Triclinic SrB2SiS6 from first principles

SrB2SiS6 was modelled from BaB2SiSe6 (P1; itself a constructed crystal) by replacing Se by S, then replacing Ba by Sr.

Method
Structure relaxed by r2SCAN in our DFT code. Also run on that structure: G0W0@HSE06 (VASP). Relaxed separately: PBEsol (our DFT code).

Computing times, on virtual CPUs of a shared AMD EPYC server
Method | k-points | One run
r2SCAN (our DFT code) | 5×5×5 | 73 s on 1 CPU
PBEsol (our DFT code) | 5×5×5 | 38 s on 1 CPU
r2SCAN+D4 (our DFT code) | 5×5×5 | 52 s on 1 CPU
DSH (VASP) | 3×3×3 | not given
HSE06 (our DFT code) | 3×3×3 | 61 s on 1 CPU
G0W0@HSE06 (VASP) | 2×2×2 | not given
evGW0@r2SCAN (VASP) | 2×2×2 | not given
RPA@r2SCAN (VASP) | n/a | not given
G0W0+BSE (VASP) | 4×4×4 | not given
One run is the wall time to compute the 10-atom cell from scratch, at fixed geometry with those k-points, plus any analysis of its bands, orbitals and charges, which differs between methods. One run of DSH (VASP) leaves out the run for its permittivity. Semilocal runs correct the energies, forces and stresses of HSE06 (our DFT code) for a coarse k-mesh, and a single run's time leaves them out. The time of a method with +BSE in its name includes its semilocal bands and screening, but not the run whose gap it borrows. The RPA's time for a cell covers about twenty starts of its program, on the primitive cell and several k-meshes, which count as one run.

The G0W0@HSE06 gap is rough, as its basis and k-mesh aren't fully converged. The formation energy's elemental references include the S8 molecule.

Structure
The crystal is triclinic, P1 (No. 1), with a = 5.722 Å, b = 5.829 Å, c = 5.939 Å, α = 102.8°, β = 98.2°, γ = 100.3°. Its sites are B (0.186, 0.610, 0.435), (0.613, 0.468, 0.193); Si (0.459, 0.204, 0.598); S (0.132, 0.320, 0.548), (0.309, 0.562, 0.152), (0.390, 0.870, 0.695), (0.573, 0.158, 0.267), (0.729, 0.423, 0.893), (0.880, 0.713, 0.397); Sr (0.003, 0.995, 0.012).

Properties
Property | r2SCAN | G0W0@HSE06 | PBEsol
Band gap (eV) | 3.15 | 4.41 | 2.50
Formation energy (eV/atom) | −1.007 | n/a | −0.913
Volume per atom (Å³) | 18.66 | n/a | 18.02
Mean static permittivity | 11.5 | n/a | 12.1
Bulk modulus (GPa) | n/a | n/a | 50
Long-wavelength refractive index | 2.33 | n/a | 2.50

In r2SCAN the gap is indirect; the valence edge is mainly S p. The self-consistent evGW0@r2SCAN in the program VASP gives a band gap of 4.36 eV. Excitons were added by the Bethe-Salpeter equation (G0W0+BSE, in VASP), on r2SCAN bands moved rigidly to the gap of G0W0@HSE06. The equation's k-mesh and limited bands can put its refractive index 5% off, or 10% near the absorption edge. Too narrow a borrowed gap puts the excitons too low by as much, and an index too high. In G0W0+BSE, the mean refractive index at 589 nm is 2.46.

Stability
At 0 K, r2SCAN finds no imaginary vibration at the zone centre. The RPA's numerical error is about 5 meV per atom in a crystal with a clear gap and 15 in one without, or at times three times that, so it doesn't resolve smaller differences. In RPA@r2SCAN (VASP), at the r2SCAN geometry, this crystal's formation energy from the elements is −1.112 eV/atom.